Relaxed surfaces of Zr4GeCu (P4/mcc)

Miller indices refer to the conventional cell with roughly a = 6.6 Å, c = 5.4 Å. A slab's termination, or an adsorbate's site, needn't be the most stable one. Unless it was free, the lattice is the bulk crystal's, which may come from another functional.

A (101) slab (6 Cu, 6 Ge and 24 Zr atoms), relaxed in r2SCAN:
36
Lattice="6.6235 0 0 0 8.5347 0 0 0 26.2505" pbc="T T F"
Ge 0.002 2.531 7.729
Zr 5.806 5.205 7.66
Zr 2.211 0.784 7.758
Cu 3.405 6.802 7.95
Zr 5.572 0.002 8.439
Zr 2.268 4.246 8.404
Zr 4.324 2.626 9.552
Zr 1.057 6.844 9.603
Cu 3.311 0.01 9.997
Ge 0.014 4.202 10.051
Zr 4.374 5.906 10.307
Zr 1.023 1.593 10.376
Zr 5.585 0.053 11.693
Zr 2.318 4.272 11.704
Cu 3.314 1.654 12.07
Ge 0.001 5.929 12.076
Zr 5.538 3.328 12.516
Zr 2.304 7.59 12.484
Zr 1.085 1.714 13.735
Zr 4.319 5.988 13.767
Cu 3.309 3.388 14.18
Ge 6.623 7.648 14.175
Zr 4.305 0.77 14.546
Zr 1.039 4.99 14.558
Zr 5.6 3.449 15.875
Zr 2.25 7.672 15.943
Ge 6.61 0.841 16.199
Cu 3.313 5.032 16.254
Zr 5.567 6.733 16.647
Zr 2.3 2.417 16.699
Zr 4.355 0.796 17.847
Zr 1.051 5.041 17.812
Cu 3.219 6.775 18.3
Ge 6.621 2.511 18.521
Zr 4.412 4.258 18.493
Zr 0.817 8.372 18.591

A (001) slab (8 Cu, 8 Ge and 32 Zr atoms), relaxed in r2SCAN:
48
Lattice="9.3671 0 0 0 9.3671 0 0 0 25.7647" pbc="T T F"
Cu 4.684 0 7.491
Ge 0 0 7.641
Zr 6.969 0.819 8.949
Zr 0.902 2.329 8.947
Zr 8.465 7.038 8.947
Zr 2.398 8.548 8.949
Zr 3.878 2.246 8.973
Zr 7.066 3.786 8.964
Zr 2.301 5.581 8.964
Zr 5.489 7.121 8.973
Ge 4.684 4.684 10.002
Cu 0 4.684 10.1
Ge 0 0 10.206
Cu 4.684 0 10.323
Zr 8.497 2.367 11.443
Zr 2.337 3.817 11.437
Zr 7.03 5.55 11.437
Zr 0.871 7 11.443
Zr 2.353 0.899 11.5
Zr 5.576 2.352 11.482
Zr 3.791 7.015 11.482
Zr 7.014 8.468 11.5
Cu 0 4.684 12.823
Ge 4.684 4.684 12.837
Ge 0 0 12.928
Cu 4.684 0 12.942
Zr 7.021 0.867 14.328
Zr 0.892 2.331 14.283
Zr 3.813 2.316 14.322
Zr 7.037 3.784 14.265
Zr 2.33 5.583 14.265
Zr 8.475 7.036 14.283
Zr 5.554 7.051 14.322
Zr 2.346 8.501 14.328
Cu 0 4.684 15.441
Ge 4.684 4.684 15.559
Cu 4.684 0 15.665
Ge 0 0 15.762
Zr 2.382 0.898 16.8
Zr 5.585 2.355 16.818
Zr 8.561 2.438 16.791
Zr 2.285 3.865 16.816
Zr 7.082 5.502 16.816
Zr 0.806 6.929 16.791
Zr 3.782 7.013 16.818
Zr 6.985 8.469 16.8
Ge 4.684 4.684 18.123
Cu 0 4.684 18.274

A (211) slab (8 Cu, 8 Ge and 32 Zr atoms), relaxed in r2SCAN:
48
Lattice="8.5347 0 0 1.746 10.6613 0 0 0 24.0828" pbc="T T F"
Ge 6.086 2.354 7.497
Cu 6.726 7.83 7.602
Zr 1.642 4.5 7.907
Zr 4.1 6.894 8.111
Zr 2.541 9.78 8.061
Zr 3.38 1.513 8.165
Zr 6.912 5.058 8.217
Zr 7.726 10.38 8.289
Zr 8.637 2.161 8.632
Zr 9.481 7.404 8.611
Ge 4.347 4.088 8.662
Cu 5.129 9.44 8.664
Cu 1.748 0.439 10.115
Ge 2.618 5.728 10.18
Zr 6.806 7.726 10.278
Zr 5.964 2.42 10.363
Zr 8.499 4.761 10.651
Zr 9.389 10.126 10.681
Zr 2.65 3.005 10.811
Zr 3.508 8.329 10.813
Zr 4.32 0.048 11.057
Zr 5.256 5.406 11.111
Cu 8.559 2.026 11.409
Ge 9.436 7.363 11.418
Cu 6.862 3.678 12.674
Ge 7.731 9.003 12.664
Zr 1.631 0.298 12.972
Zr 2.566 5.657 13.026
Zr 4.236 2.7 13.272
Zr 5.125 8.037 13.27
Zr 6.922 0.944 13.432
Zr 7.778 6.239 13.402
Zr 0.922 3.285 13.72
Zr 1.826 8.64 13.805
Ge 6.014 10.638 13.903
Cu 5.139 5.265 13.967
Ge 2.539 1.616 15.421
Cu 3.503 6.926 15.419
Zr 6.784 3.544 15.451
Zr 7.686 8.962 15.472
Zr 9.441 5.986 15.794
Zr 8.509 0.647 15.866
Zr 3.506 4.191 15.917
Zr 6.091 6.586 16.022
Zr 4.533 9.472 15.972
Zr 5.245 1.205 16.175
Cu 1.907 8.536 16.48
Ge 0.8 3.351 16.586

A (100) slab (8 Cu, 8 Ge and 32 Zr atoms), relaxed in r2SCAN:
48
Lattice="5.3823 0 0 0 13.2471 0 0 0 28.2471" pbc="T T F"
Cu 1.346 9.935 7.584
Cu 4.037 9.935 7.584
Zr 0 1.098 8.646
Zr 2.691 5.525 8.646
Zr 0 7.607 8.625
Zr 2.691 12.264 8.625
Zr 2.691 8.883 9.71
Zr 0 10.988 9.71
Zr 2.691 2.259 9.776
Zr 0 4.364 9.776
Ge 1.334 0.003 10.838
Ge 4.049 0.003 10.838
Ge 1.357 6.621 10.838
Ge 4.025 6.621 10.838
Zr 0 2.311 11.821
Zr 2.691 4.313 11.821
Zr 0 8.915 11.832
Zr 2.691 10.956 11.832
Zr 2.691 1.062 13.119
Zr 0 5.561 13.119
Zr 2.691 7.694 13.116
Zr 0 12.176 13.116
Cu 1.346 3.312 14.13
Cu 4.037 3.312 14.13
Cu 1.346 9.935 14.117
Cu 4.037 9.935 14.117
Zr 0 1.071 15.131
Zr 2.691 5.553 15.131
Zr 0 7.686 15.128
Zr 2.691 12.185 15.128
Zr 2.691 2.291 16.416
Zr 0 4.332 16.416
Zr 2.691 8.934 16.426
Zr 0 10.936 16.426
Ge 1.357 6.626 17.41
Ge 4.025 6.626 17.41
Ge 1.334 13.244 17.41
Ge 4.049 13.244 17.41
Zr 0 2.259 18.537
Zr 2.691 4.364 18.537
Zr 0 8.883 18.471
Zr 2.691 10.988 18.471
Zr 2.691 0.983 19.622
Zr 0 5.64 19.622
Zr 2.691 7.722 19.601
Zr 0 12.149 19.601
Cu 1.346 3.312 20.663
Cu 4.037 3.312 20.663

A (112) slab (10 Cu, 10 Ge and 40 Zr atoms), relaxed in r2SCAN:
60
Lattice="9.3671 0 0 0 10.8033 0 0 0 25.7893" pbc="T T F"
Zr 2.392 2.065 7.781
Zr 2.291 7.466 7.781
Ge 0.02 3.37 8.137
Ge 4.664 8.771 8.137
Zr 5.532 0.639 8.331
Cu 4.657 3.38 8.309
Zr 8.519 6.041 8.331
Cu 0.026 8.782 8.309
Zr 8.646 0.65 8.367
Zr 5.405 6.051 8.367
Zr 2.361 4.846 9.097
Zr 2.323 10.247 9.097
Zr 7.012 3.273 9.748
Zr 7.038 8.675 9.748
Zr 3.867 1.99 10.548
Zr 0.817 7.391 10.548
Zr 0.901 1.973 10.578
Ge 9.36 4.648 10.583
Cu 4.696 4.718 10.608
Zr 3.782 7.374 10.578
Ge 4.691 10.05 10.583
Cu 9.355 10.119 10.608
Zr 7.048 0.703 11.192
Zr 7.003 6.105 11.192
Zr 2.349 4.595 12.209
Zr 2.334 9.997 12.209
Ge 4.724 0.632 12.895
Cu 9.348 0.632 12.895
Zr 8.441 3.304 12.901
Zr 5.61 3.361 12.888
Cu 4.703 6.033 12.895
Ge 9.327 6.033 12.895
Zr 5.61 8.706 12.901
Zr 8.441 8.763 12.888
Zr 2.334 2.07 13.58
Zr 2.349 7.471 13.58
Zr 7.048 0.56 14.598
Zr 7.003 5.962 14.598
Cu 9.355 1.948 15.181
Ge 4.691 2.017 15.206
Zr 0.817 4.676 15.241
Zr 3.782 4.692 15.211
Cu 4.696 7.349 15.181
Ge 9.36 7.419 15.206
Zr 0.901 10.094 15.211
Zr 3.867 10.077 15.241
Zr 7.038 3.392 16.041
Zr 7.012 8.794 16.041
Zr 2.323 1.82 16.693
Zr 2.361 7.221 16.693
Zr 8.646 0.614 17.422
Zr 5.405 6.015 17.422
Zr 5.532 0.624 17.458
Cu 0.026 3.285 17.48
Zr 8.519 6.026 17.458
Cu 4.657 8.687 17.48
Ge 4.664 3.296 17.652
Ge 0.02 8.697 17.652
Zr 2.291 4.601 18.009
Zr 2.392 10.002 18.009

A (110) slab (6 Cu, 6 Ge and 24 Zr atoms), relaxed in r2SCAN with the first 12 atoms held:
36
Lattice="5.3823 0 0 0 9.3671 0 0 0 27.6146" pbc="T T F"
Zr 0 2.367 12.184
Zr 2.691 7 12.184
Ge 1.346 0 13.064
Ge 4.037 0 13.064
Cu 1.346 4.684 13.064
Cu 4.037 4.684 13.064
Zr 2.691 2.367 13.945
Zr 0 7 13.945
Zr 0 0.881 15.431
Zr 0 3.803 15.381
Zr 2.691 5.564 15.381
Zr 2.691 8.486 15.431
Zr 2.691 2.28 7.731
Zr 0 7.087 7.731
Cu 1.346 0 8.324
Cu 4.037 0 8.324
Ge 1.346 4.684 8.332
Ge 4.037 4.684 8.332
Zr 0 2.31 9.277
Zr 2.691 7.057 9.277
Zr 2.691 0.873 10.682
Zr 2.691 3.805 10.729
Zr 0 5.563 10.729
Zr 0 8.495 10.682
Zr 2.691 2.352 16.897
Zr 0 7.015 16.897
Cu 1.346 0 17.703
Cu 4.037 0 17.703
Ge 1.346 4.684 17.708
Ge 4.037 4.684 17.708
Zr 0 2.409 18.763
Zr 2.691 6.958 18.763
Zr 2.691 0.955 19.782
Zr 0 8.412 19.782
Zr 2.691 3.803 19.992
Zr 0 5.564 19.992

A (111) slab (12 Cu, 12 Ge and 48 Zr atoms), relaxed in r2SCAN:
72
Lattice="9.3671 0 0 0 14.2696 0 0 0 25.6372" pbc="T T F"
Zr 0.989 9.677 7.804
Zr 3.852 9.726 7.916
Ge 0.031 7.086 8.343
Zr 2.382 12.592 8.312
Ge 4.629 14.157 8.287
Zr 7.034 5.764 8.399
Cu 4.766 7.216 8.515
Cu 0.073 14.252 8.471
Zr 2.344 1.517 8.666
Zr 7.067 8.8 8.789
Zr 8.608 11.628 9.319
Zr 0.85 4.566 9.434
Zr 3.835 4.595 9.355
Zr 5.531 11.742 9.381
Zr 7.063 0.435 9.81
Zr 2.375 7.557 9.893
Ge 4.738 1.985 9.97
Cu 9.33 2.031 9.99
Ge 0.029 9.091 10.312
Cu 4.721 9.178 10.32
Zr 7.051 3.675 10.47
Zr 2.368 10.717 10.487
Zr 5.529 6.59 11.03
Zr 0.877 13.727 10.987
Zr 3.836 13.741 11.033
Zr 8.482 6.544 11.098
Zr 2.348 2.433 11.604
Zr 7.031 9.588 11.809
Cu 0.007 4.036 11.937
Ge 4.683 4.018 11.947
Ge 0.01 11.149 11.99
Cu 4.688 11.181 12.008
Zr 2.348 5.611 12.095
Zr 7.017 12.776 12.057
Zr 5.61 1.454 12.713
Zr 8.485 1.494 12.661
Zr 3.757 8.639 12.924
Zr 0.882 8.598 12.976
Zr 7.019 4.481 13.543
Zr 2.35 11.586 13.58
Cu 4.679 13.181 13.629
Ge 9.357 13.213 13.647
Ge 4.684 6.074 13.69
Cu 9.36 6.057 13.7
Zr 2.336 0.505 13.828
Zr 7.019 7.659 14.033
Zr 0.885 3.548 14.54
Zr 3.838 3.502 14.607
Zr 5.531 10.621 14.604
Zr 8.49 10.635 14.651
Zr 2.316 6.417 15.167
Zr 6.999 13.645 15.15
Cu 4.646 0.914 15.317
Ge 9.338 1.001 15.326
Cu 0.037 8.061 15.648
Zr 6.992 2.536 15.744
Ge 4.629 8.108 15.667
Zr 2.304 9.657 15.827
Zr 8.517 5.526 16.203
Zr 5.532 5.497 16.283
Zr 3.836 12.62 16.256
Zr 0.759 12.734 16.318
Zr 2.3 1.293 16.848
Zr 7.023 8.575 16.971
Cu 4.601 2.876 17.122
Zr 2.333 4.329 17.238
Cu 9.294 10.11 17.166
Ge 9.336 3.006 17.295
Zr 6.985 11.77 17.326
Ge 4.738 10.205 17.35
Zr 5.515 0.367 17.722
Zr 8.378 0.416 17.833

A (332) slab (16 Cu, 16 Ge and 64 Zr atoms), relaxed in r2SCAN:
96
Lattice="9.3671 0 0 0 18.6673 0 0 0 24.6262" pbc="T T F"
Ge 0.049 5.726 7.546
Ge 4.634 15.059 7.546
Zr 2.329 7.47 7.624
Zr 2.355 16.803 7.624
Cu 4.604 5.934 7.663
Cu 0.08 15.268 7.663
Zr 3.754 1.203 7.771
Zr 2.33 4.257 7.848
Zr 0.93 10.537 7.771
Zr 2.354 13.59 7.848
Zr 0.957 1.152 7.88
Zr 3.726 10.486 7.88
Ge 9.3 8.109 8.841
Cu 4.725 8.187 8.825
Ge 4.751 17.443 8.841
Cu 9.325 17.521 8.825
Zr 7.02 0.543 8.881
Zr 6.98 6.562 8.919
Zr 7.031 9.876 8.881
Zr 7.071 15.896 8.919
Zr 5.45 3.46 8.972
Zr 8.516 3.498 9.011
Zr 5.535 12.832 9.011
Zr 8.601 12.794 8.972
Zr 3.814 5.814 10.242
Zr 0.87 15.147 10.242
Cu 9.344 1.147 10.317
Zr 2.334 2.743 10.266
Zr 0.828 5.814 10.311
Cu 4.707 10.48 10.317
Zr 2.35 12.077 10.266
Zr 3.855 15.148 10.311
Ge 4.693 1.119 10.368
Zr 2.325 8.874 10.374
Ge 9.358 10.452 10.368
Zr 2.359 18.208 10.374
Zr 7.027 5.075 11.467
Zr 5.522 8.155 11.534
Zr 7.023 14.409 11.467
Zr 8.528 17.489 11.534
Zr 8.42 8.115 11.616
Zr 5.631 17.449 11.616
Zr 7.051 1.888 11.712
Cu 0.016 3.48 11.669
Ge 4.678 3.472 11.679
Zr 6.999 11.222 11.712
Ge 0.006 12.806 11.679
Cu 4.668 12.814 11.669
Ge 4.689 5.795 12.947
Zr 2.316 7.378 12.914
Ge 9.361 15.128 12.947
Zr 2.368 16.712 12.914
Zr 0.947 1.151 13.01
Cu 9.351 5.787 12.957
Zr 3.737 10.485 13.01
Cu 4.699 15.12 12.957
Zr 3.845 1.111 13.092
Zr 0.839 10.445 13.092
Zr 2.34 4.192 13.159
Zr 2.344 13.525 13.159
Zr 7.042 0.392 14.252
Zr 8.539 3.452 14.315
Cu 0.023 8.12 14.309
Ge 4.674 8.148 14.258
Zr 7.008 9.726 14.252
Zr 5.512 12.786 14.315
Ge 0.009 17.482 14.258
Cu 4.661 17.454 14.309
Zr 5.553 3.453 14.384
Zr 7.034 6.524 14.36
Zr 8.497 12.787 14.384
Zr 7.017 15.857 14.36
Zr 0.852 5.768 15.615
Zr 3.832 15.102 15.615
Zr 2.387 2.705 15.707
Zr 3.918 5.807 15.654
Zr 2.348 8.724 15.746
Zr 2.297 12.038 15.707
Zr 0.766 15.14 15.654
Zr 2.336 18.058 15.746
Cu 4.642 1.08 15.801
Ge 0.067 1.157 15.785
Cu 0.042 10.413 15.801
Ge 4.616 10.491 15.785
Zr 8.41 8.115 16.746
Zr 5.641 17.448 16.746
Zr 7.037 5.01 16.778
Zr 7.013 14.344 16.778
Zr 5.613 8.063 16.855
Zr 8.438 17.397 16.855
Zr 7.038 1.797 17.002
Cu 4.764 3.333 16.963
Zr 7.012 11.131 17.002
Cu 9.287 12.666 16.963
Ge 9.318 3.541 17.08
Ge 4.733 12.875 17.08

A (102) slab (10 Cu, 10 Ge and 40 Zr atoms), relaxed in r2SCAN:
60
Lattice="6.6235 0 0 0 14.2988 0 0 0 27.4661" pbc="T T F"
Cu 3.293 12.814 7.588
Zr 4.414 0.97 8.167
Zr 2.235 8.298 8.15
Ge 0.001 2.578 8.63
Zr 5.703 7.102 8.625
Ge 6.612 9.707 8.633
Zr 1.026 14.269 8.579
Zr 5.541 12.317 9.213
Zr 1.064 5.216 9.253
Zr 2.203 11.251 9.623
Zr 4.396 4.055 9.705
Cu 3.357 6.652 9.944
Cu 3.288 13.804 10.048
Zr 4.319 9.244 10.327
Zr 2.322 2.118 10.382
Zr 1.08 8.051 10.844
Zr 5.594 0.898 10.859
Ge 0.014 3.504 11.247
Ge 6.611 10.655 11.237
Zr 5.6 6.15 11.604
Zr 1.008 13.31 11.617
Zr 2.318 4.991 12.035
Zr 4.303 12.122 12.062
Cu 3.305 0.459 12.495
Cu 3.333 7.615 12.478
Zr 4.332 3.082 12.871
Zr 2.297 10.217 12.867
Zr 1.089 1.941 13.357
Zr 5.537 9.083 13.351
Ge 0.027 4.565 13.732
Ge 6.597 11.701 13.734
Zr 5.535 0.026 14.109
Zr 1.086 7.183 14.116
Zr 4.327 6.05 14.599
Zr 2.292 13.185 14.595
Cu 3.319 1.509 14.972
Cu 3.29 8.652 14.988
Zr 2.32 4.144 15.404
Zr 4.306 11.276 15.431
Zr 5.616 2.956 15.849
Zr 1.024 10.117 15.862
Ge 0.012 5.612 16.229
Ge 6.609 12.762 16.219
Zr 1.03 1.07 16.607
Zr 5.543 8.215 16.622
Zr 2.304 7.023 17.139
Zr 4.302 14.149 17.084
Cu 3.336 2.462 17.418
Cu 3.266 9.615 17.522
Zr 4.421 5.015 17.843
Zr 2.228 12.211 17.761
Zr 5.56 11.05 18.213
Zr 1.083 3.95 18.253
Ge 0.012 6.559 18.833
Zr 0.92 9.165 18.841
Ge 6.623 13.689 18.836
Zr 5.598 1.998 18.888
Zr 2.21 0.997 19.299
Zr 4.388 7.969 19.316
Cu 3.331 3.452 19.878

A (221) slab (10 Cu, 10 Ge and 40 Zr atoms), relaxed in r2SCAN with the first 24 atoms held:
60
Lattice="9.3671 0 0 4.6836 11.7394 0 0 0 25.4936" pbc="T T F"
Zr 10.248 7.078 10.721
Zr 3.803 7.058 10.767
Zr 2.367 4.017 11.01
Cu 4.684 2.432 11.281
Ge 9.367 2.432 11.281
Zr 2.367 0.847 11.552
Zr 5.564 9.526 11.84
Zr 8.486 9.546 11.795
Zr 7 6.485 12.084
Cu 4.684 4.9 12.354
Ge 9.367 4.9 12.354
Zr 7 3.315 12.625
Zr 5.564 0.274 12.868
Zr 8.486 0.254 12.914
Zr 11.734 8.953 13.157
Cu 4.684 7.368 13.428
Ge 9.367 7.368 13.428
Zr 2.367 5.782 13.699
Zr 3.803 2.742 13.942
Zr 10.248 2.722 13.988
Zr 7 11.421 14.231
Cu 4.684 9.835 14.502
Ge 9.367 9.835 14.502
Zr 7 8.25 14.773
Zr 13.187 11.446 7.704
Zr 11.758 8.422 7.875
Zr 10.384 11.265 7.875
Ge 4.639 6.655 8.038
Cu 9.439 6.939 8.134
Zr 2.323 5.309 8.441
Zr 0.927 2.076 8.693
Zr 3.751 2.108 8.849
Zr 7.006 10.931 8.878
Ge 4.764 9.174 9.059
Cu 9.296 9.245 9.08
Zr 7.052 7.613 9.365
Zr 8.556 4.644 9.696
Zr 7.082 1.594 9.825
Zr 5.538 4.646 9.754
Cu 9.371 11.706 10.224
Ge 4.699 11.691 10.279
Zr 11.741 10.146 10.464
Zr 5.559 5.2 15.002
Zr 8.525 5.177 15.069
Zr 7.029 2.151 15.308
Ge 4.715 0.56 15.625
Cu 9.32 0.591 15.678
Zr 11.714 10.615 15.821
Zr 3.845 7.676 16.042
Zr 10.149 7.683 16.109
Zr 2.307 4.575 16.389
Cu 9.37 2.922 16.707
Zr 2.323 1.4 16.83
Ge 4.648 3.068 16.756
Zr 5.634 10.144 16.923
Zr 8.439 10.068 17.06
Zr 6.997 7.01 17.291
Cu 9.354 5.359 17.639
Zr 7.04 4.016 17.742
Ge 4.689 5.6 17.693

A (201) slab (8 Cu, 8 Ge and 32 Zr atoms), relaxed in r2SCAN:
48
Lattice="6.6235 0 0 0 12.6392 0 0 0 25.2516" pbc="T T F"
Zr 4.47 11.986 7.644
Ge 0.029 10.202 7.668
Cu 3.245 4.099 7.778
Zr 5.384 5.754 7.822
Zr 5.598 2.35 8.018
Zr 4.389 8.7 8.072
Zr 2.347 1.717 8.954
Zr 0.982 7.988 8.964
Ge 0.125 12.581 8.983
Cu 3.186 6.345 9.06
Zr 0.984 4.6 9.285
Zr 2.379 10.885 9.33
Zr 4.357 3.971 10.302
Zr 5.597 10.324 10.368
Ge 0.026 2.244 10.541
Cu 3.304 8.585 10.502
Zr 4.377 0.59 10.597
Zr 5.549 6.891 10.699
Zr 2.272 6.265 11.711
Zr 1.075 12.562 11.753
Ge 0.003 4.535 11.929
Cu 3.307 10.881 11.958
Zr 2.313 2.846 12.091
Zr 1.046 9.194 12.064
Zr 5.578 2.2 13.188
Zr 4.311 8.548 13.161
Cu 3.316 0.513 13.293
Ge 6.621 6.859 13.323
Zr 4.351 5.129 13.54
Zr 5.549 11.471 13.498
Zr 1.075 4.503 14.553
Cu 3.319 2.809 14.75
Ge 6.598 9.15 14.711
Zr 2.247 10.804 14.655
Zr 1.027 1.07 14.883
Zr 2.266 7.423 14.949
Zr 4.244 0.509 15.921
Zr 5.639 6.794 15.967
Cu 3.438 5.049 16.192
Zr 5.641 3.406 16.287
Zr 4.276 9.677 16.297
Ge 6.498 11.452 16.268
Zr 2.235 2.694 17.18
Zr 1.025 9.044 17.234
Zr 1.239 5.641 17.43
Cu 3.378 7.295 17.474
Ge 6.594 1.192 17.584
Zr 2.153 12.048 17.608
